Relaxed point defects in Zn2TeSe (I-42d)

Each is one defect in a periodic cell, named by the atoms that it adds and removes. Nearby atoms may have rearranged, and its site needn't be the most stable one. Unless it was free, the lattice is the bulk crystal's, which may come from another functional.

Te in place of one Zn atom (Se12Te13Zn23, charge +1, atomic moments summing to 0.6 μB), relaxed in r2SCAN+rVV10:
48
Lattice="2.9302 -8.7905 -5.8567 2.9302 8.7905 -5.8567 8.7905 -2.9302 5.8567" pbc="T T T"
Te 5.846 -2.891 -8.872
Te 5.681 3.014 -8.636
Se 8.945 -0.32 -8.528
Zn 4.255 -4.419 -7.512
Zn 7.232 -1.472 -7.204
Zn 4.31 1.192 -7.244
Se 5.988 -5.547 -6.178
Te 8.86 -2.946 -5.822
Se 5.852 -0.032 -5.82
Se 11.77 -0.033 -5.806
Se 5.835 5.868 -5.844
Zn 13.008 -4.362 -4.436
Zn 7.222 -4.336 -4.376
Zn 4.496 -1.472 -4.373
Zn 10.41 -1.453 -4.358
Zn 7.216 1.46 -4.409
Zn 4.531 4.374 -4.403
Te 4.983 -6.999 -4.095
Se 5.898 2.935 -2.975
Te 8.741 -5.908 -2.941
Se 11.685 -2.972 -2.92
Se 5.826 -2.945 -2.932
Te 2.885 0.009 -2.944
Te 8.78 -0.009 -2.931
Se 11.723 2.925 -2.914
Zn 4.415 1.608 -1.575
Zn 10.255 -10.09 -1.493
Zn 10.179 -4.275 -1.487
Zn 1.455 -1.587 -1.452
Zn 7.287 -1.596 -1.477
Zn 10.243 1.594 -1.477
Zn 7.336 4.246 -1.482
Zn 7.389 -7.525 -1.389
Zn 4.406 -4.22 -1.403
Te 11.687 -11.701 -0.027
Te 5.876 -5.886 -0.029
Te 11.699 -5.841 -0.025
Se 8.745 -2.936 -0.03
Te 5.799 0.012 -0.03
Te 11.714 -0.008 -0.01
Se 8.785 2.919 -0.019
Zn 10.079 -7.263 1.413
Zn 7.481 -4.427 1.447
Zn 4.315 -1.549 1.44
Zn 10.085 -1.483 1.421
Zn 7.423 1.475 1.407
Se 8.737 -0.01 2.847
Te 5.909 -2.967 2.929

Zn in place of one Se atom (Se11Te12Zn25, charge +4), relaxed in r2SCAN+rVV10:
48
Lattice="2.9302 -8.7905 -5.8567 2.9302 8.7905 -5.8567 8.7905 -2.9302 5.8567" pbc="T T T"
Te 5.792 -2.956 -8.835
Zn 4.084 1.594 -7.839
Zn 7.679 -1.668 -7.747
Zn 4.429 -4.602 -7.319
Se 5.855 -5.881 -5.848
Te 8.708 -2.915 -5.808
Zn 4.552 -7.399 -4.456
Zn 13.089 -4.371 -4.475
Zn 10.422 -1.452 -4.513
Zn 4.529 4.558 -4.48
Zn 7.182 -4.498 -4.371
Zn 4.235 1.73 -4.118
Zn 4.203 -1.922 -4.033
Zn 7.604 1.8 -4.003
Se 11.645 -3.01 -3.052
Se 5.935 -8.766 -2.995
Te 3.025 -5.866 -2.987
Te 8.813 -5.893 -2.934
Se 5.928 -3.018 -2.876
Te 8.847 -0.101 -2.905
Se 5.848 3.022 -2.88
Te 2.898 -0.014 -2.849
Zn 10.139 1.77 -1.635
Zn 10.259 -10.133 -1.547
Zn 7.412 -7.531 -1.478
Zn 10.222 -4.252 -1.501
Zn 4.422 -4.305 -1.43
Zn 7.332 -1.645 -1.424
Zn 1.276 -1.813 -1.324
Zn 4.468 1.591 -1.254
Zn 7.484 4.456 -1.254
Te 5.905 -5.924 -0.061
Te 11.738 -5.862 -0.106
Te 11.684 -0.024 -0.093
Se 8.848 -8.834 -0.046
Se 8.793 -2.986 -0.018
Se 2.989 -2.915 -0.047
Te 5.955 -0.029 0.02
Se 8.816 2.905 0.005
Zn 10.189 -7.38 1.366
Zn 7.472 -4.432 1.427
Zn 9.968 -1.504 1.445
Zn 4.309 -1.447 1.433
Zn 7.499 1.461 1.49
Se 8.841 -5.917 2.836
Te 5.872 -2.961 2.874
Se 8.819 -0.005 2.922
Te 8.799 -2.925 5.794

Zn in place of one Se atom (Se11Te12Zn25, charge -2), relaxed in r2SCAN+rVV10:
48
Lattice="2.9302 -8.7905 -5.8567 2.9302 8.7905 -5.8567 8.7905 -2.9302 5.8567" pbc="T T T"
Te 5.811 -2.969 -8.862
Zn 6.775 -0.801 -7.597
Zn 4.845 0.85 -7.59
Zn 4.338 -4.475 -7.308
Te 8.5 -2.648 -5.952
Se 5.858 -5.804 -5.894
Se 11.644 -0.019 -5.87
Te 3.194 2.693 -5.911
Te 14.589 -2.898 -5.788
Se 5.849 5.843 -5.782
Zn 5.837 0.027 -5.475
Zn 4.541 -7.224 -4.416
Zn 12.941 -4.444 -4.402
Zn 7.149 -4.282 -4.415
Zn 4.51 -1.513 -4.411
Zn 10.239 -1.458 -4.421
Zn 7.192 1.516 -4.368
Zn 4.539 4.303 -4.357
Se 5.851 -8.727 -2.982
Te 8.753 -5.805 -2.966
Se 11.639 -2.925 -3.008
Te 2.924 -5.787 -2.943
Te 8.776 5.881 -2.88
Se 5.806 -2.987 -2.821
Te 2.869 -0.043 -2.838
Te 8.827 0.045 -2.823
Se 11.712 2.923 -2.821
Se 5.908 3.005 -2.798
Zn 10.25 -10.08 -1.459
Zn 7.287 -7.416 -1.469
Zn 10.254 -4.234 -1.464
Zn 7.322 -1.615 -1.472
Zn 4.382 1.616 -1.492
Zn 1.438 -1.587 -1.351
Zn 4.415 -4.312 -1.342
Zn 10.374 1.472 -1.324
Zn 7.195 4.436 -1.322
Te 11.596 -5.903 0.032
Se 8.831 -2.878 0.03
Te 5.853 0.001 0
Se 8.747 2.916 -0.045
Te 5.972 -5.817 0.114
Zn 10.008 -7.336 1.475
Zn 7.547 -4.342 1.53
Zn 4.257 -1.445 1.485
Zn 10.219 -1.435 1.475
Zn 7.443 1.491 1.465
Se 8.793 0.014 2.907

Zn in place of one Se atom (Se11Te12Zn25, charge -4), loosely relaxed in r2SCAN+rVV10:
48
Lattice="2.9302 -8.7905 -5.8567 2.9302 8.7905 -5.8567 8.7905 -2.9302 5.8567" pbc="T T T"
Se 8.737 -0.023 -8.785
Te 5.811 2.958 -8.797
Te 5.889 -2.815 -8.679
Zn 4.639 0.921 -7.431
Zn 4.369 -4.448 -7.348
Zn 6.546 -0.465 -6.628
Te 8.661 -2.843 -5.976
Se 5.853 -5.84 -5.877
Se 11.647 -0.009 -5.887
Te 2.92 -2.928 -5.774
Te 14.598 -2.914 -5.803
Te 8.845 2.907 -5.765
Se 5.853 5.853 -5.811
Zn 4.815 0.547 -5.074
Zn 5.385 -1.788 -4.88
Zn 7.121 1.076 -4.713
Zn 10.258 -1.513 -4.466
Zn 4.567 -7.292 -4.356
Zn 7.287 -4.411 -4.423
Zn 13.026 -4.476 -4.336
Zn 4.449 4.409 -4.273
Se 11.641 -2.925 -3.048
Te 8.842 -5.883 -2.912
Te 2.943 -0.058 -2.926
Te 8.818 0.028 -2.908
Se 5.924 2.964 -2.911
Se 5.938 -3.095 -2.802
Zn 4.388 1.652 -1.555
Zn 10.229 -10.117 -1.462
Zn 7.247 -7.457 -1.533
Zn 10.355 -4.25 -1.455
Zn 7.4 -1.638 -1.493
Zn 4.381 -4.343 -1.374
Zn 1.46 -1.557 -1.41
Zn 10.218 1.663 -1.423
Zn 7.226 4.334 -1.407
Te 5.884 -0.011 -0.056
Te 11.752 0.102 -0.081
Se 8.894 -2.885 0.014
Se 8.729 2.96 0.012
Zn 10.069 -7.325 1.42
Zn 7.523 -4.347 1.434
Zn 4.236 -1.384 1.467
Zn 10.263 -1.394 1.472
Zn 7.465 1.432 1.451
Se 8.784 -5.831 2.948
Te 5.855 -2.915 2.911
Se 8.794 -0.014 2.929

Zn in place of one Se atom (Se11Te12Zn25, charge +3, atomic moments summing to 0.6 μB), relaxed in r2SCAN+rVV10:
48
Lattice="2.9302 -8.7905 -5.8567 2.9302 8.7905 -5.8567 8.7905 -2.9302 5.8567" pbc="T T T"
Te 5.796 -2.925 -8.815
Zn 7.675 -1.641 -7.698
Zn 4.121 1.577 -7.73
Zn 4.4 -4.551 -7.294
Te 2.963 -2.866 -5.893
Te 8.777 2.864 -5.873
Se 5.826 -5.84 -5.817
Te 8.757 -2.945 -5.819
Te 2.947 2.858 -5.818
Zn 4.783 1.057 -4.662
Zn 13.081 -4.369 -4.486
Zn 10.413 -1.442 -4.478
Zn 4.537 -7.382 -4.436
Zn 7.149 -4.426 -4.354
Zn 4.532 4.482 -4.41
Zn 7.352 1.597 -4.171
Zn 4.346 -1.656 -4.132
Se 5.932 -8.758 -2.986
Te 3 -5.85 -2.968
Se 11.669 -2.986 -3.021
Te 8.782 -5.848 -2.917
Se 5.882 -2.949 -2.866
Te 8.822 -0.075 -2.91
Se 5.799 2.99 -2.872
Te 2.87 0.076 -2.83
Zn 10.25 -10.114 -1.528
Zn 7.376 -7.492 -1.458
Zn 10.221 -4.236 -1.476
Zn 10.236 1.649 -1.549
Zn 4.405 -4.275 -1.423
Zn 1.394 -1.732 -1.415
Zn 7.331 -1.617 -1.41
Zn 7.402 4.302 -1.39
Zn 4.402 1.652 -1.324
Se 8.836 -8.801 -0.026
Se 8.767 -2.974 0.014
Se 2.953 -2.929 -0.009
Te 5.905 0.018 -0.001
Se 8.831 2.891 -0.01
Zn 10.169 -7.336 1.405
Zn 4.308 -1.452 1.424
Zn 7.441 -4.437 1.467
Zn 9.98 -1.492 1.484
Zn 7.464 1.497 1.483
Se 8.824 -5.909 2.878
Te 5.856 -2.945 2.905
Se 8.79 0.037 2.932
Te 8.814 -2.917 5.784

Zn in place of one Se atom (Se11Te12Zn25, charge -3, atomic moments summing to 0.5 μB), loosely relaxed in r2SCAN+rVV10:
48
Lattice="2.9302 -8.7905 -5.8567 2.9302 8.7905 -5.8567 8.7905 -2.9302 5.8567" pbc="T T T"
Te 5.799 -2.909 -8.784
Se 8.673 -0.033 -8.751
Zn 4.693 0.99 -7.478
Zn 4.333 -4.526 -7.354
Zn 6.204 -0.995 -6.894
Se 5.864 -5.851 -5.895
Te 8.602 -2.748 -5.927
Se 11.646 -0.016 -5.889
Te 3.048 2.961 -5.928
Te 8.817 2.891 -5.756
Zn 5.283 0.473 -5.224
Zn 5.169 -1.862 -4.738
Zn 4.58 -7.296 -4.375
Zn 7.288 -4.419 -4.427
Zn 12.999 -4.406 -4.399
Zn 10.245 -1.454 -4.431
Zn 4.528 4.424 -4.351
Zn 7.117 1.475 -4.27
Te 3.086 -0.075 -3.057
Te 2.907 -5.807 -2.973
Se 11.645 -2.893 -3.046
Te 8.821 -5.899 -2.909
Se 5.945 -3.125 -2.774
Te 8.828 0.056 -2.824
Se 5.901 3.114 -2.78
Zn 4.392 1.631 -1.557
Zn 10.237 -10.115 -1.47
Zn 7.224 -7.491 -1.521
Zn 10.33 -4.24 -1.485
Zn 7.37 -1.628 -1.454
Zn 1.526 -1.504 -1.511
Zn 10.298 1.652 -1.368
Zn 4.362 -4.342 -1.347
Zn 7.267 4.463 -1.316
Te 11.711 -11.698 0.006
Te 11.671 -5.902 0.027
Se 2.929 -2.89 0.022
Se 8.872 -2.909 0.016
Te 5.863 0.003 -0.033
Se 8.731 2.965 0.001
Zn 10.031 -7.325 1.426
Zn 7.499 -4.365 1.448
Zn 10.285 -1.442 1.444
Zn 4.209 -1.357 1.498
Zn 7.471 1.438 1.452
Te 5.845 -2.895 2.909
Se 8.805 -0.06 2.885
Se 8.794 -5.822 2.951

Zn in place of one Te atom (Se12Te11Zn25, charge +2), loosely relaxed in r2SCAN+rVV10:
48
Lattice="2.9302 -8.7905 -5.8567 2.9302 8.7905 -5.8567 8.7905 -2.9302 5.8567" pbc="T T T"
Te 5.876 -2.902 -8.816
Se 8.803 -0.035 -8.772
Te 5.818 2.895 -8.801
Zn 4.363 -4.478 -7.314
Zn 7.285 -1.296 -7.293
Zn 4.394 1.283 -7.293
Se 5.861 -5.835 -5.905
Te 8.769 -2.921 -5.876
Te 8.772 2.917 -5.862
Se 5.834 -0.01 -5.823
Se 11.72 -0.02 -5.83
Se 5.832 5.828 -5.82
Zn 7.179 -4.37 -4.391
Zn 4.511 -1.459 -4.354
Zn 10.343 -1.478 -4.397
Zn 7.176 1.454 -4.386
Zn 4.499 4.335 -4.386
Zn 12.872 -4.56 -4.265
Zn 4.838 -7.047 -4.131
Se 11.724 -2.91 -2.961
Te 8.777 -5.857 -2.937
Se 5.83 -2.946 -2.925
Te 2.878 0.035 -2.891
Te 8.77 -0.015 -2.938
Se 5.851 2.917 -2.933
Se 11.707 2.905 -2.931
Te 8.797 5.801 -2.949
Zn 10.04 -9.916 -1.676
Zn 1.614 -1.773 -1.592
Zn 7.336 -7.454 -1.45
Zn 4.379 -4.271 -1.468
Zn 10.246 -4.245 -1.495
Zn 7.309 -1.624 -1.484
Zn 10.253 1.539 -1.478
Zn 4.421 1.599 -1.458
Zn 7.269 4.244 -1.457
Zn 11.148 5.3 -0.588
Te 11.713 -5.817 -0.004
Se 8.784 -2.935 -0.034
Te 5.864 -0.016 -0.008
Te 11.712 -0.03 -0.01
Se 8.772 2.895 -0.041
Zn 10.157 -7.316 1.416
Zn 7.499 -4.42 1.397
Zn 4.248 -1.453 1.424
Zn 10.089 -1.487 1.423
Zn 7.433 1.443 1.477
Se 8.814 -0.011 2.932

Zn in place of one Te atom (Se12Te11Zn25, charge -2), relaxed in r2SCAN+rVV10:
48
Lattice="2.9302 -8.7905 -5.8567 2.9302 8.7905 -5.8567 8.7905 -2.9302 5.8567" pbc="T T T"
Te 5.771 -2.79 -8.977
Zn 4.434 -4.428 -7.494
Zn 7.341 -1.346 -7.44
Zn 4.382 1.294 -7.398
Se 5.922 -5.758 -6.022
Te 8.78 -2.95 -5.908
Se 5.863 -0.035 -5.914
Se 11.624 0.058 -5.767
Te 8.847 2.896 -5.829
Se 6.048 5.71 -5.774
Zn 3.96 -7.081 -5.437
Zn 12.775 -4.206 -4.725
Zn 7.197 -4.412 -4.41
Zn 4.521 -1.478 -4.444
Zn 10.332 -1.482 -4.372
Zn 7.164 1.451 -4.442
Zn 4.481 4.423 -4.406
Te 2.97 -5.987 -3.057
Se 5.789 -8.79 -3.045
Se 5.839 -2.975 -2.955
Se 5.859 2.938 -2.98
Te 8.751 -5.909 -2.927
Se 11.601 -2.972 -2.892
Te 2.935 -0.053 -2.945
Te 8.724 -0.016 -2.912
Zn 7.234 -7.572 -1.534
Zn 4.407 -4.408 -1.524
Zn 4.412 1.585 -1.548
Zn 10.271 1.617 -1.501
Zn 7.359 4.239 -1.51
Zn 10.181 -4.293 -1.412
Zn 7.268 -1.641 -1.438
Zn 1.676 -1.431 -0.996
Zn 10.513 -10.053 -0.88
Te 11.695 -5.916 -0.006
Se 8.733 -2.955 0.042
Te 5.77 -0.068 0.013
Te 11.717 -0.036 -0.031
Se 8.654 2.776 -0.041
Zn 11.593 5.513 -0.042
Zn 10.104 -1.471 1.484
Zn 7.406 1.349 1.474
Zn 10.056 -7.316 1.583
Zn 7.478 -4.433 1.591
Zn 4.318 -1.561 1.65
Se 8.769 -0.034 2.951
Se 8.883 -5.797 3.065
Te 6.051 -2.875 3.154

Zn in place of one Te atom (Se12Te11Zn25, charge -4), relaxed in r2SCAN+rVV10:
48
Lattice="2.9302 -8.7905 -5.8567 2.9302 8.7905 -5.8567 8.7905 -2.9302 5.8567" pbc="T T T"
Te 5.859 -2.888 -8.792
Zn 4.484 -4.565 -7.361
Zn 7.419 -1.345 -7.351
Zn 4.424 1.403 -7.35
Se 5.808 -5.938 -5.857
Se 5.876 -0.021 -5.882
Se 5.9 5.779 -5.863
Te 8.837 -2.956 -5.841
Se 11.683 -0.006 -5.845
Zn 3.662 -8.144 -5.146
Zn 7.159 -4.471 -4.487
Zn 13.482 -3.781 -4.363
Zn 4.517 -1.466 -4.422
Zn 10.428 -1.472 -4.358
Zn 7.181 1.46 -4.417
Zn 4.517 4.425 -4.384
Te 2.996 -6.011 -3.087
Se 5.77 -8.748 -2.981
Se 5.842 -2.983 -2.963
Te 8.761 -5.899 -2.933
Te 2.933 -0.026 -2.938
Te 8.758 -0.013 -2.908
Se 5.873 2.935 -2.944
Se 11.66 -2.916 -2.807
Zn 4.277 -4.367 -1.564
Zn 7.273 -7.591 -1.5
Zn 7.259 -1.635 -1.452
Zn 4.356 1.65 -1.49
Zn 10.246 1.688 -1.493
Zn 7.416 4.257 -1.515
Zn 10.206 -4.29 -1.421
Zn 10.91 -9.872 -0.873
Zn 1.522 -1.157 -0.852
Zn 10.92 5.294 -0.858
Te 5.852 -5.88 -0.042
Te 11.71 -5.921 -0.001
Se 8.724 -2.957 0.035
Te 5.781 -0.035 -0.001
Te 11.708 0.016 -0.01
Se 8.803 2.961 0.007
Zn 7.459 1.48 1.348
Zn 10.05 -7.395 1.548
Zn 7.393 -4.463 1.543
Zn 10.108 -1.467 1.483
Zn 4.17 -1.519 1.562
Se 8.794 0.072 2.843
Se 8.84 -5.847 2.939
Te 5.923 -2.847 2.975

Zn in place of one Te atom (Se12Te11Zn25, charge +1, atomic moments summing to 0.5 μB), relaxed in r2SCAN+rVV10:
48
Lattice="2.9302 -8.7905 -5.8567 2.9302 8.7905 -5.8567 8.7905 -2.9302 5.8567" pbc="T T T"
Te 5.808 -2.844 -8.885
Se 8.807 -0.073 -8.815
Te 5.815 2.857 -8.824
Zn 4.376 -4.47 -7.375
Zn 7.282 -1.345 -7.336
Zn 4.351 1.285 -7.293
Se 5.857 -5.848 -5.932
Te 8.764 -2.948 -5.887
Se 5.852 -0.015 -5.872
Te 8.773 2.899 -5.884
Se 5.833 5.846 -5.886
Se 11.705 -0.036 -5.832
Zn 7.186 -4.405 -4.402
Zn 12.868 -4.296 -4.397
Zn 4.553 -1.484 -4.407
Zn 10.315 -1.479 -4.388
Zn 7.152 1.461 -4.402
Zn 4.501 4.412 -4.403
Zn 4.814 -7.102 -4.19
Te 2.952 0.006 -2.966
Se 5.83 2.94 -2.953
Te 8.781 -5.89 -2.94
Se 5.842 -2.968 -2.942
Se 11.619 -2.902 -2.884
Te 8.749 0.006 -2.936
Se 11.744 2.908 -2.922
Te 8.802 5.774 -2.918
Zn 10.084 -10.024 -1.585
Zn 7.325 -7.492 -1.479
Zn 4.365 -4.284 -1.491
Zn 7.306 -1.632 -1.487
Zn 1.49 -1.539 -1.492
Zn 4.418 1.579 -1.493
Zn 10.249 1.585 -1.49
Zn 10.202 -4.273 -1.442
Zn 7.286 4.193 -1.441
Zn 11.454 5.498 -0.212
Te 11.714 -5.862 -0.005
Se 8.748 -2.948 0
Te 5.86 -0.025 -0.009
Te 11.707 0.003 -0.007
Se 8.771 2.886 -0.001
Zn 10.12 -7.325 1.441
Zn 7.487 -4.466 1.441
Zn 4.28 -1.527 1.411
Zn 10.114 -1.501 1.425
Zn 7.46 1.412 1.477
Se 8.808 -0.065 2.957

Zn in place of one Te atom (Se12Te11Zn25, charge -3, atomic moments summing to 0.5 μB), relaxed in r2SCAN+rVV10:
48
Lattice="2.9302 -8.7905 -5.8567 2.9302 8.7905 -5.8567 8.7905 -2.9302 5.8567" pbc="T T T"
Te 5.816 -2.855 -8.866
Zn 4.447 -4.498 -7.412
Zn 7.375 -1.317 -7.402
Zn 4.419 1.334 -7.418
Se 5.878 -5.864 -5.961
Te 8.792 -2.953 -5.892
Se 5.865 -0.026 -5.906
Se 11.659 0.063 -5.794
Se 5.939 5.765 -5.82
Zn 4.136 -7.652 -5.381
Zn 12.932 -4.311 -4.535
Zn 7.168 -4.434 -4.438
Zn 4.518 -1.475 -4.441
Zn 10.398 -1.492 -4.398
Zn 7.185 1.447 -4.441
Zn 4.488 4.411 -4.41
Te 3.002 -6.027 -3.109
Se 5.786 -8.763 -3.026
Se 5.828 -2.978 -2.96
Te 2.933 -0.029 -2.96
Se 5.886 2.945 -2.98
Te 8.736 -5.907 -2.924
Se 11.624 -2.978 -2.866
Te 8.754 -0.029 -2.924
Zn 4.302 -4.39 -1.552
Zn 4.412 1.613 -1.558
Zn 7.225 -7.571 -1.491
Zn 10.264 1.648 -1.502
Zn 7.398 4.277 -1.531
Zn 10.187 -4.299 -1.405
Zn 7.264 -1.638 -1.448
Zn 10.776 -9.807 -0.909
Zn 1.628 -1.162 -0.837
Zn 11.202 5.531 -0.324
Te 5.868 -5.858 0.004
Te 11.693 -5.928 0.01
Se 8.717 -2.963 0.042
Te 5.742 -0.081 -0.001
Te 11.722 -0.027 -0.049
Se 8.668 2.816 -0.032
Zn 7.367 1.396 1.404
Zn 10.107 -1.475 1.46
Zn 10.037 -7.34 1.633
Zn 7.429 -4.447 1.605
Zn 4.252 -1.6 1.644
Se 8.797 0.059 2.85
Se 8.873 -5.776 3.066
Te 6.035 -2.831 3.112

One interstitial Zn atom (Se32Te32Zn65, charge +2), relaxed in r2SCAN+rVV10:
129
Lattice="0 -11.7207 -11.7135 -11.7207 0 -11.7135 11.7207 0 -11.7135" pbc="T T T"
Zn -1.456 -10.36 -30.745
Se -0.013 -11.709 -29.277
Zn -4.533 -10.255 -27.82
Zn 1.349 -10.255 -27.822
Zn -1.312 -7.321 -27.85
Se -0.009 -8.8 -26.371
Zn 1.618 -7.62 -25.032
Zn -1.464 -4.241 -25.028
Zn -7.321 -10.11 -24.893
Zn -1.455 -10.148 -24.898
Zn 4.417 -10.127 -24.908
Zn -4.397 -7.481 -24.909
Se -2.934 -8.811 -23.456
Te 0.058 -5.876 -23.486
Te -11.689 -11.708 -23.442
Te -5.858 -11.715 -23.433
Se 2.957 -8.81 -23.416
Zn -4.245 -10.278 -21.965
Zn 1.611 -10.286 -21.973
Zn -10.109 -10.226 -21.957
Zn 7.48 -10.228 -21.963
Zn -1.587 -7.455 -21.979
Zn -7.496 -7.323 -21.959
Zn 4.291 -7.322 -21.969
Zn -4.434 -4.393 -21.965
Zn -1.516 -4.396 -21.966
Zn 1.727 -4.394 -21.968
Zn -1.582 -1.337 -21.946
Se -8.768 -11.701 -20.515
Se 8.787 -11.696 -20.478
Te -5.855 -8.786 -20.528
Te 0.034 -8.804 -20.491
Te 5.866 -8.795 -20.499
Se -2.923 -5.872 -20.517
Se 2.953 -5.877 -20.497
Te 0.055 -2.921 -20.451
Zn 4.429 -4.537 -19.05
Zn -7.303 -10.381 -19.025
Zn -1.463 -10.415 -19.048
Zn 4.401 -10.398 -19.036
Zn -10.253 -7.181 -19.042
Zn 1.49 -7.19 -19.025
Zn 7.336 -7.179 -19.046
Zn -7.361 -4.539 -19.028
Zn -4.396 -1.304 -19.021
Zn -4.503 -7.28 -18.915
Zn -1.464 -4.548 -18.898
Zn 1.618 -1.17 -18.891
Se -5.844 -11.719 -17.579
Se 0.008 -11.711 -17.583
Se 5.861 -11.717 -17.569
Te -8.785 -8.781 -17.579
Te -2.898 -8.794 -17.566
Te 2.937 -8.796 -17.573
Te 8.786 -8.784 -17.568
Se 5.866 -5.866 -17.581
Se -5.876 -5.831 -17.554
Te 2.937 -2.955 -17.571
Te -2.942 -2.913 -17.552
Se 0.026 -5.884 -17.549
Zn -4.534 -10.252 -16.109
Zn 1.327 -10.253 -16.108
Zn -7.181 -7.337 -16.099
Zn -1.318 -7.325 -16.07
Zn 4.541 -7.324 -16.114
Zn -10.4 -4.396 -16.138
Zn -4.531 -4.394 -16.071
Zn 1.322 -4.394 -16.076
Zn 7.191 -4.391 -16.142
Zn -7.18 -1.462 -16.104
Zn -1.313 -1.467 -16.079
Zn 4.54 -1.45 -16.119
Te -2.898 -11.712 -14.658
Se 5.861 -8.79 -14.652
Te 8.781 -5.874 -14.668
Te -8.786 -5.838 -14.651
Se 5.848 -2.951 -14.668
Te 2.937 -11.713 -14.649
Se -5.844 -8.788 -14.642
Se 0.01 -8.797 -14.636
Te -2.922 -5.857 -14.637
Te 2.934 -5.868 -14.649
Se -5.857 -2.92 -14.639
Se 0.003 -2.931 -14.634
Te -2.934 -0.006 -14.649
Te 2.935 -0.009 -14.642
Zn 7.22 -1.502 -13.302
Zn -1.461 -10.093 -13.167
Zn -4.382 -7.462 -13.174
Zn 1.464 -7.46 -13.171
Zn -7.294 -4.253 -13.167
Zn -1.461 -4.253 -13.165
Zn 4.363 -4.244 -13.189
Zn -10.231 -1.596 -13.195
Zn -4.387 -1.608 -13.167
Zn 1.466 -1.607 -13.175
Te 5.826 -5.885 -11.756
Se -2.92 -8.781 -11.713
Se 2.934 -8.788 -11.722
Te -5.845 -5.858 -11.716
Te 0.002 -5.859 -11.716
Se -8.769 -2.911 -11.727
Se -2.924 -2.929 -11.716
Se 2.925 -2.931 -11.716
Se 8.797 -2.914 -11.704
Te 0.002 -0.008 -11.715
Te 5.866 -0.001 -11.692
Zn -4.237 -4.393 -10.252
Zn 1.595 -4.393 -10.253
Zn -1.601 -1.475 -10.25
Zn 4.225 -1.464 -10.256
Zn -1.599 -7.312 -10.248
Zn -7.434 -1.464 -10.245
Te 0.004 -8.783 -8.791
Se -2.925 -5.858 -8.792
Se 2.924 -5.854 -8.793
Te -5.845 -2.931 -8.792
Te 0.003 -2.93 -8.791
Te 5.827 -2.901 -8.752
Se -2.922 -0.004 -8.794
Se 2.934 0.001 -8.784
Zn -1.461 -4.535 -7.337
Zn -4.384 -1.325 -7.329
Zn 1.46 -1.326 -7.331
Se 0.004 -5.858 -5.874
Te -2.923 -2.931 -5.872
Te 2.93 -2.919 -5.856
Zn -1.319 -1.464 -4.432
Se 0.024 -2.907 -2.958
